Relaxed structures from a DFT study of the recoil ejection of F from the surface of Si(100)-(2×1), with one H on each dimer atom, then modified (added HF: 0.8 per nm²)

They can include metastable forms, forms that only their symmetry keeps from distorting, and reference structures, such as a clean host or a free molecule. Many lattices were held, and may come from another functional. Learned potentials proposed many of the starting structures, and made any amorphous part.

A slab (1 F, 25 H and 56 Si atoms), relaxed in r2SCAN with the first 32 atoms held:
82
Lattice="10.8715 0 0 0 10.8715 0 0 0 24.4" pbc="T T F"
H 0.806 0.806 2.006
H 6.239 0.804 2
H 1.912 1.912 2.006
H 7.35 1.914 2
H 3.524 3.524 2.006
H 8.957 3.522 2
H 4.63 4.63 2.006
H 10.068 4.632 2
H 0.804 6.239 2
H 6.242 6.242 2.006
H 7.348 7.348 2.006
H 1.914 7.35 2
H 3.522 8.957 2
H 8.959 8.959 2.006
H 4.632 10.068 2
H 10.066 10.066 2.006
Si 0 0 2.928
Si 5.436 0 2.928
Si 2.718 2.718 2.928
Si 8.154 2.718 2.928
Si 0 5.436 2.928
Si 5.436 5.436 2.928
Si 2.718 8.154 2.928
Si 8.154 8.154 2.928
Si 4.077 1.359 4.287
Si 9.513 1.359 4.287
Si 1.359 4.077 4.287
Si 6.795 4.077 4.287
Si 4.077 6.795 4.287
Si 9.513 6.795 4.287
Si 1.359 9.513 4.287
Si 6.795 9.513 4.287
Si 8.128 0.025 5.644
Si 5.459 2.695 5.641
Si 10.855 2.723 5.643
Si 8.169 5.432 5.643
Si 2.696 5.457 5.641
Si 0.025 8.129 5.644
Si 5.43 8.17 5.643
Si 2.721 10.856 5.643
Si 4.078 4.076 6.915
Si 9.513 9.513 6.915
Si 1.332 1.333 6.961
Si 9.512 4.078 7.04
Si 6.82 6.822 6.961
Si 4.076 9.513 7.04
Si 6.792 1.362 7.084
Si 1.362 6.792 7.081
Si 2.715 2.714 8.231
Si 5.441 5.439 8.231
Si 8.193 8.198 8.298
Si 10.827 10.833 8.298
Si 8.164 2.748 8.452
Si 10.867 5.406 8.451
Si 2.749 8.158 8.45
Si 5.406 10.862 8.452
Si 9.557 1.323 9.734
Si 3.998 1.432 9.717
Si 1.436 3.996 9.718
Si 6.722 4.157 9.717
Si 4.159 6.718 9.719
Si 9.458 6.828 9.728
Si 6.831 9.469 9.733
Si 1.328 9.567 9.728
Si 0.505 2.214 10.947
Si 4.931 3.224 10.929
Si 3.231 4.924 10.93
Si 5.94 7.649 10.947
Si 2.215 0.51 10.952
Si 7.644 5.94 10.953
Si 0.154 8.001 11.023
Si 8.05 0.104 11.06
H 1.148 7.006 11.513
H 7.065 1.089 11.591
H 8.7 10.325 12.222
H 2.598 0.142 12.345
H 0.143 2.597 12.342
H 5.295 2.859 12.328
H 2.868 5.287 12.33
H 8.011 5.557 12.345
H 5.557 8.012 12.342
F 10.382 8.648 12.358
